Relaxed structures from a DFT study of the reaction S (adatom) + Si (top layer) → S (top layer) + Si (adatom) (incorporation of an adatom) on clean Si(001)-2×1

They can include metastable forms and reference structures, such as a clean host or a free molecule. Learned potentials proposed many of the starting structures, and made any amorphous part.

A slab (H32SSi112), relaxed in r2SCAN+rVV10 with the first 64 atoms held:
145
Lattice="15.3748 0 0 0 15.3748 0 0 0 22.5" pbc="T T F"
H 1.922 0.789 6
H 5.766 0.789 6
H 9.609 0.789 6
H 13.453 0.789 6
H 1.922 3.055 6
H 5.766 3.055 6
H 9.609 3.055 6
H 13.453 3.055 6
H 1.922 4.633 6
H 5.766 4.633 6
H 9.609 4.633 6
H 13.453 4.633 6
H 1.922 6.899 6
H 5.766 6.899 6
H 9.609 6.899 6
H 13.453 6.899 6
H 1.922 8.476 6
H 5.766 8.476 6
H 9.609 8.476 6
H 13.453 8.476 6
H 1.922 10.742 6
H 5.766 10.742 6
H 9.609 10.742 6
H 13.453 10.742 6
H 1.922 12.32 6
H 5.766 12.32 6
H 9.609 12.32 6
H 13.453 12.32 6
H 1.922 14.586 6
H 5.766 14.586 6
H 9.609 14.586 6
H 13.453 14.586 6
Si 1.922 1.922 6.968
Si 5.766 1.922 6.968
Si 9.609 1.922 6.968
Si 13.453 1.922 6.968
Si 1.922 5.766 6.968
Si 5.766 5.766 6.968
Si 9.609 5.766 6.968
Si 13.453 5.766 6.968
Si 1.922 9.609 6.968
Si 5.766 9.609 6.968
Si 9.609 9.609 6.968
Si 13.453 9.609 6.968
Si 1.922 13.453 6.968
Si 5.766 13.453 6.968
Si 9.609 13.453 6.968
Si 13.453 13.453 6.968
Si 0 1.922 8.327
Si 3.844 1.922 8.327
Si 7.687 1.922 8.327
Si 11.531 1.922 8.327
Si 0 5.766 8.327
Si 3.844 5.766 8.327
Si 7.687 5.766 8.327
Si 11.531 5.766 8.327
Si 0 9.609 8.327
Si 3.844 9.609 8.327
Si 7.687 9.609 8.327
Si 11.531 9.609 8.327
Si 0 13.453 8.327
Si 3.844 13.453 8.327
Si 7.687 13.453 8.327
Si 11.531 13.453 8.327
Si 3.878 0.001 9.688
Si 7.649 0.002 9.694
Si 11.558 -0.001 9.675
Si 15.349 0.011 9.653
Si 3.895 3.847 9.678
Si 7.669 3.838 9.697
Si 11.567 3.837 9.704
Si 15.336 3.843 9.698
Si 3.861 7.685 9.683
Si 7.652 7.69 9.694
Si 11.578 7.69 9.668
Si 15.312 7.692 9.685
Si 3.885 11.526 9.672
Si 7.65 11.529 9.682
Si 11.561 11.535 9.695
Si 15.351 11.521 9.679
Si 1.907 0.001 10.937
Si 1.942 3.848 10.939
Si 1.892 7.689 10.941
Si 9.636 7.705 10.934
Si 1.939 11.529 10.942
Si 9.616 3.82 11.002
Si 9.593 11.52 10.968
Si 9.61 15.351 10.963
Si 13.47 0.033 11.071
Si 5.778 3.853 11.135
Si 5.743 7.683 11.13
Si 13.43 7.713 11.15
Si 5.761 11.513 11.119
Si 13.469 11.5 11.121
Si 5.758 15.372 11.15
Si 13.449 3.852 11.171
Si 1.924 1.924 12.261
Si 9.635 1.866 12.335
Si 1.918 5.767 12.269
Si 9.643 5.791 12.258
Si 1.907 9.608 12.272
Si 9.647 9.604 12.285
Si 9.531 13.44 12.301
Si 1.901 13.455 12.263
Si 13.52 13.477 12.405
Si 5.744 1.936 12.542
Si 5.748 9.59 12.538
Si 5.716 13.427 12.523
Si 13.465 1.9 12.553
Si 5.76 5.778 12.555
Si 13.435 5.796 12.56
Si 13.388 9.62 12.599
Si 11.504 13.468 13.573
Si 7.848 5.764 13.723
Si 7.82 9.634 13.703
Si 0.115 1.807 13.797
Si 3.726 2.036 13.805
Si 7.756 2.022 13.813
Si 3.731 5.664 13.81
Si 0.096 5.883 13.802
Si 11.41 5.931 13.828
Si 0.077 9.501 13.797
Si 3.725 9.721 13.805
Si 7.69 13.228 13.815
Si 3.71 13.336 13.794
Si 0.077 13.562 13.79
Si 11.473 1.79 13.879
Si 11.353 9.629 13.908
Si 0.976 3.849 14.532
Si 10.582 3.865 14.535
Si 2.842 7.695 14.543
Si 0.956 11.531 14.526
Si 2.845 15.373 14.527
Si 8.469 15.291 14.555
S 8.274 7.695 14.874
Si 10.562 11.65 14.968
Si 10.774 15.204 15.065
Si 8.357 3.91 15.154
Si 3.199 3.848 15.263
Si 0.617 7.695 15.262
Si 10.691 7.735 15.316
Si 8.192 11.407 15.256
Si 3.182 11.534 15.262
Si 0.618 15.366 15.254
Si 11.958 13.296 15.914

A slab (H32SSi112), relaxed in r2SCAN+rVV10 with the first 64 atoms held:
145
Lattice="15.3748 0 0 0 15.3748 0 0 0 22.5" pbc="T T F"
H 1.922 0.789 6
H 5.766 0.789 6
H 9.609 0.789 6
H 13.453 0.789 6
H 1.922 3.055 6
H 5.766 3.055 6
H 9.609 3.055 6
H 13.453 3.055 6
H 1.922 4.633 6
H 5.766 4.633 6
H 9.609 4.633 6
H 13.453 4.633 6
H 1.922 6.899 6
H 5.766 6.899 6
H 9.609 6.899 6
H 13.453 6.899 6
H 1.922 8.476 6
H 5.766 8.476 6
H 9.609 8.476 6
H 13.453 8.476 6
H 1.922 10.742 6
H 5.766 10.742 6
H 9.609 10.742 6
H 13.453 10.742 6
H 1.922 12.32 6
H 5.766 12.32 6
H 9.609 12.32 6
H 13.453 12.32 6
H 1.922 14.586 6
H 5.766 14.586 6
H 9.609 14.586 6
H 13.453 14.586 6
Si 1.922 1.922 6.968
Si 5.766 1.922 6.968
Si 9.609 1.922 6.968
Si 13.453 1.922 6.968
Si 1.922 5.766 6.968
Si 5.766 5.766 6.968
Si 9.609 5.766 6.968
Si 13.453 5.766 6.968
Si 1.922 9.609 6.968
Si 5.766 9.609 6.968
Si 9.609 9.609 6.968
Si 13.453 9.609 6.968
Si 1.922 13.453 6.968
Si 5.766 13.453 6.968
Si 9.609 13.453 6.968
Si 13.453 13.453 6.968
Si 0 1.922 8.327
Si 3.844 1.922 8.327
Si 7.687 1.922 8.327
Si 11.531 1.922 8.327
Si 0 5.766 8.327
Si 3.844 5.766 8.327
Si 7.687 5.766 8.327
Si 11.531 5.766 8.327
Si 0 9.609 8.327
Si 3.844 9.609 8.327
Si 7.687 9.609 8.327
Si 11.531 9.609 8.327
Si 0 13.453 8.327
Si 3.844 13.453 8.327
Si 7.687 13.453 8.327
Si 11.531 13.453 8.327
Si 0.002 0.011 9.664
Si 3.905 0.001 9.677
Si 7.669 0.002 9.686
Si 11.58 -0.001 9.682
Si 3.867 3.847 9.688
Si 7.648 3.838 9.704
Si 11.547 3.837 9.697
Si 15.308 3.843 9.686
Si 3.891 7.686 9.671
Si 7.674 7.69 9.686
Si 11.599 7.69 9.677
Si 15.343 7.693 9.697
Si 3.856 11.526 9.683
Si 7.63 11.529 9.689
Si 11.54 11.536 9.686
Si 15.322 11.52 9.666
Si 1.954 0.001 10.939
Si 1.893 3.849 10.938
Si 1.946 7.691 10.942
Si 9.652 7.706 10.935
Si 1.888 11.526 10.94
Si 9.601 3.821 11.001
Si 9.578 11.519 10.967
Si 9.626 15.352 10.961
Si 13.499 0.034 11.087
Si 5.749 3.852 11.149
Si 5.773 7.683 11.114
Si 5.733 11.512 11.134
Si 13.44 11.5 11.104
Si 5.787 15.371 11.134
Si 13.42 3.854 11.157
Si 13.46 7.713 11.166
Si 1.921 1.925 12.262
Si 9.636 1.866 12.334
Si 1.918 5.769 12.268
Si 9.644 5.791 12.258
Si 1.909 9.61 12.277
Si 9.648 9.606 12.285
Si 9.534 13.441 12.298
Si 1.9 13.452 12.261
Si 13.522 13.465 12.405
Si 5.742 1.922 12.541
Si 5.751 9.576 12.537
Si 5.716 13.44 12.523
Si 13.465 1.915 12.554
Si 5.759 5.79 12.553
Si 13.435 5.785 12.561
Si 13.39 9.634 12.599
Si 11.506 13.466 13.572
Si 7.848 5.77 13.721
Si 7.823 9.632 13.705
Si 3.724 1.809 13.806
Si 0.114 2.035 13.8
Si 7.754 2.019 13.812
Si 0.099 5.669 13.798
Si 3.731 5.879 13.81
Si 11.409 5.927 13.829
Si 3.731 9.496 13.809
Si 0.078 9.728 13.804
Si 7.691 13.233 13.814
Si 0.077 13.349 13.792
Si 3.708 13.551 13.789
Si 11.474 1.8 13.879
Si 11.354 9.638 13.909
Si 2.85 3.845 14.535
Si 10.574 3.867 14.539
Si 0.97 7.703 14.539
Si 2.833 11.522 14.533
Si 8.483 15.294 14.547
Si 0.975 15.37 14.528
S 8.284 7.696 14.876
Si 10.555 11.655 14.97
Si 8.346 3.912 15.149
Si 10.785 15.207 15.06
Si 0.625 3.853 15.259
Si 3.193 7.689 15.267
Si 10.696 7.738 15.314
Si 8.185 11.41 15.258
Si 0.602 11.541 15.259
Si 3.201 15.362 15.26
Si 11.96 13.295 15.913

A slab (H32SSi112), relaxed in r2SCAN+rVV10 with the first 64 atoms held:
145
Lattice="15.3748 0 0 0 15.3748 0 0 0 22.5" pbc="T T F"
H 1.922 0.789 6
H 5.766 0.789 6
H 9.609 0.789 6
H 13.453 0.789 6
H 1.922 3.055 6
H 5.766 3.055 6
H 9.609 3.055 6
H 13.453 3.055 6
H 1.922 4.633 6
H 5.766 4.633 6
H 9.609 4.633 6
H 13.453 4.633 6
H 1.922 6.899 6
H 5.766 6.899 6
H 9.609 6.899 6
H 13.453 6.899 6
H 1.922 8.476 6
H 5.766 8.476 6
H 9.609 8.476 6
H 13.453 8.476 6
H 1.922 10.742 6
H 5.766 10.742 6
H 9.609 10.742 6
H 13.453 10.742 6
H 1.922 12.32 6
H 5.766 12.32 6
H 9.609 12.32 6
H 13.453 12.32 6
H 1.922 14.586 6
H 5.766 14.586 6
H 9.609 14.586 6
H 13.453 14.586 6
Si 1.922 1.922 6.968
Si 5.766 1.922 6.968
Si 9.609 1.922 6.968
Si 13.453 1.922 6.968
Si 1.922 5.766 6.968
Si 5.766 5.766 6.968
Si 9.609 5.766 6.968
Si 13.453 5.766 6.968
Si 1.922 9.609 6.968
Si 5.766 9.609 6.968
Si 9.609 9.609 6.968
Si 13.453 9.609 6.968
Si 1.922 13.453 6.968
Si 5.766 13.453 6.968
Si 9.609 13.453 6.968
Si 13.453 13.453 6.968
Si 0 1.922 8.327
Si 3.844 1.922 8.327
Si 7.687 1.922 8.327
Si 11.531 1.922 8.327
Si 0 5.766 8.327
Si 3.844 5.766 8.327
Si 7.687 5.766 8.327
Si 11.531 5.766 8.327
Si 0 9.609 8.327
Si 3.844 9.609 8.327
Si 7.687 9.609 8.327
Si 11.531 9.609 8.327
Si 0 13.453 8.327
Si 3.844 13.453 8.327
Si 7.687 13.453 8.327
Si 11.531 13.453 8.327
Si 7.658 0.002 9.696
Si 11.569 -0.001 9.68
Si 7.661 3.846 9.675
Si 11.575 3.845 9.688
Si 15.341 3.846 9.686
Si 3.872 3.857 9.657
Si 3.869 7.687 9.688
Si 7.642 7.681 9.69
Si 11.566 7.678 9.676
Si 15.329 7.688 9.67
Si 3.909 11.534 9.69
Si 7.663 11.531 9.693
Si 11.557 11.537 9.71
Si 15.342 11.529 9.695
Si 3.865 15.366 9.679
Si 15.334 15.372 9.669
Si 1.902 -0.001 10.941
Si 1.936 3.846 10.938
Si 1.899 7.692 10.94
Si 9.61 7.653 10.945
Si 1.947 11.533 10.94
Si 9.614 3.817 10.954
Si 9.596 11.546 11
Si 9.626 15.347 10.966
Si 13.462 3.846 11.147
Si 5.754 3.885 11.079
Si 5.751 7.697 11.147
Si 13.451 7.691 11.117
Si 5.747 15.351 11.12
Si 13.461 15.362 11.114
Si 13.455 11.527 11.158
Si 5.796 11.553 11.163
Si 1.935 1.925 12.264
Si 9.681 1.902 12.278
Si 9.598 5.723 12.287
Si 1.913 5.767 12.262
Si 1.919 9.612 12.27
Si 9.623 9.572 12.253
Si 1.927 13.453 12.271
Si 5.688 1.953 12.41
Si 9.585 13.465 12.355
Si 13.494 1.903 12.519
Si 13.456 5.785 12.534
Si 13.437 9.586 12.55
Si 13.454 13.46 12.548
Si 5.737 5.774 12.552
Si 5.759 9.612 12.56
Si 5.8 13.473 12.601
Si 7.712 1.992 13.559
Si 7.838 9.655 13.729
Si 11.506 1.744 13.798
Si 0.124 1.808 13.794
Si 3.755 2.038 13.793
Si 3.716 5.661 13.806
Si 7.791 5.73 13.78
Si 0.102 5.879 13.8
Si 11.425 5.885 13.794
Si 0.097 9.501 13.799
Si 11.398 9.462 13.801
Si 3.731 9.725 13.814
Si 3.745 13.348 13.801
Si 0.108 13.571 13.8
Si 11.444 13.577 13.822
Si 7.812 13.506 13.921
Si 2.877 0.007 14.53
Si 0.991 3.845 14.524
Si 10.702 3.798 14.465
Si 2.843 7.695 14.544
Si 0.977 11.536 14.532
Si 10.582 11.527 14.5
S 8.282 7.673 14.892
Si 8.618 0.175 15.011
Si 8.413 3.763 15.04
Si 8.372 11.499 15.127
Si 0.651 0.006 15.262
Si 10.993 0.003 15.315
Si 3.217 3.84 15.261
Si 0.619 7.691 15.263
Si 10.692 7.667 15.293
Si 3.2 11.541 15.264
Si 7.215 1.848 15.904

A slab (H32SSi112), relaxed in r2SCAN+rVV10 with the first 64 atoms held:
145
Lattice="15.3748 0 0 0 15.3748 0 0 0 22.5" pbc="T T F"
H 1.922 0.789 6
H 5.766 0.789 6
H 9.609 0.789 6
H 13.453 0.789 6
H 1.922 3.055 6
H 5.766 3.055 6
H 9.609 3.055 6
H 13.453 3.055 6
H 1.922 4.633 6
H 5.766 4.633 6
H 9.609 4.633 6
H 13.453 4.633 6
H 1.922 6.899 6
H 5.766 6.899 6
H 9.609 6.899 6
H 13.453 6.899 6
H 1.922 8.476 6
H 5.766 8.476 6
H 9.609 8.476 6
H 13.453 8.476 6
H 1.922 10.742 6
H 5.766 10.742 6
H 9.609 10.742 6
H 13.453 10.742 6
H 1.922 12.32 6
H 5.766 12.32 6
H 9.609 12.32 6
H 13.453 12.32 6
H 1.922 14.586 6
H 5.766 14.586 6
H 9.609 14.586 6
H 13.453 14.586 6
Si 1.922 1.922 6.968
Si 5.766 1.922 6.968
Si 9.609 1.922 6.968
Si 13.453 1.922 6.968
Si 1.922 5.766 6.968
Si 5.766 5.766 6.968
Si 9.609 5.766 6.968
Si 13.453 5.766 6.968
Si 1.922 9.609 6.968
Si 5.766 9.609 6.968
Si 9.609 9.609 6.968
Si 13.453 9.609 6.968
Si 1.922 13.453 6.968
Si 5.766 13.453 6.968
Si 9.609 13.453 6.968
Si 13.453 13.453 6.968
Si 0 1.922 8.327
Si 3.844 1.922 8.327
Si 7.687 1.922 8.327
Si 11.531 1.922 8.327
Si 0 5.766 8.327
Si 3.844 5.766 8.327
Si 7.687 5.766 8.327
Si 11.531 5.766 8.327
Si 0 9.609 8.327
Si 3.844 9.609 8.327
Si 7.687 9.609 8.327
Si 11.531 9.609 8.327
Si 0 13.453 8.327
Si 3.844 13.453 8.327
Si 7.687 13.453 8.327
Si 11.531 13.453 8.327
Si 3.895 0.009 9.666
Si 11.59 0.002 9.687
Si 15.362 0.003 9.68
Si 3.878 3.841 9.702
Si 7.641 3.843 9.7
Si 11.536 3.838 9.702
Si 15.312 3.846 9.683
Si 3.899 7.688 9.676
Si 7.663 7.694 9.682
Si 11.587 7.697 9.684
Si 15.358 7.687 9.681
Si 3.845 11.517 9.668
Si 7.641 11.529 9.683
Si 11.555 11.53 9.68
Si 15.315 11.529 9.677
Si 7.68 15.373 9.687
Si 1.954 0.003 10.938
Si 1.895 3.841 10.94
Si 1.949 7.683 10.94
Si 9.626 7.721 10.944
Si 1.89 11.529 10.941
Si 9.642 0.026 10.965
Si 9.579 3.826 11
Si 9.599 11.557 10.953
Si 5.776 0.023 11.104
Si 13.49 0.014 11.13
Si 13.425 3.849 11.143
Si 5.781 7.677 11.131
Si 13.48 7.685 11.133
Si 5.726 11.489 11.096
Si 13.433 11.531 11.132
Si 5.766 3.82 11.177
Si 1.925 1.92 12.272
Si 1.918 5.763 12.268
Si 9.62 5.801 12.252
Si 1.915 9.605 12.265
Si 9.597 9.651 12.286
Si 1.936 13.454 12.262
Si 9.683 13.472 12.279
Si 9.585 1.907 12.353
Si 5.689 13.434 12.411
Si 13.451 1.93 12.55
Si 13.457 9.603 12.534
Si 13.494 13.46 12.519
Si 5.798 1.887 12.601
Si 5.758 5.775 12.558
Si 13.435 5.778 12.551
Si 5.738 9.586 12.553
Si 7.714 13.385 13.559
Si 7.837 5.722 13.728
Si 3.744 1.796 13.806
Si 11.441 1.801 13.824
Si 0.105 2.028 13.802
Si 0.095 5.658 13.798
Si 3.728 5.867 13.809
Si 11.395 5.907 13.801
Si 3.719 9.486 13.81
Si 11.425 9.496 13.793
Si 7.792 9.638 13.78
Si 0.102 9.718 13.803
Si 0.126 13.353 13.789
Si 3.757 13.554 13.794
Si 11.508 13.627 13.802
Si 7.813 1.861 13.92
Si 1.006 0.005 14.535
Si 2.857 3.827 14.536
Si 10.57 3.847 14.504
Si 0.978 7.685 14.538
Si 2.862 11.531 14.528
Si 10.695 11.578 14.467
S 8.291 7.699 14.895
Si 8.407 11.61 15.039
Si 8.63 15.198 15.013
Si 8.36 3.873 15.126
Si 0.631 3.843 15.255
Si 3.199 7.677 15.273
Si 10.698 7.709 15.291
Si 0.636 11.539 15.253
Si 3.234 15.359 15.266
Si 11.005 15.372 15.319
Si 7.217 13.531 15.904
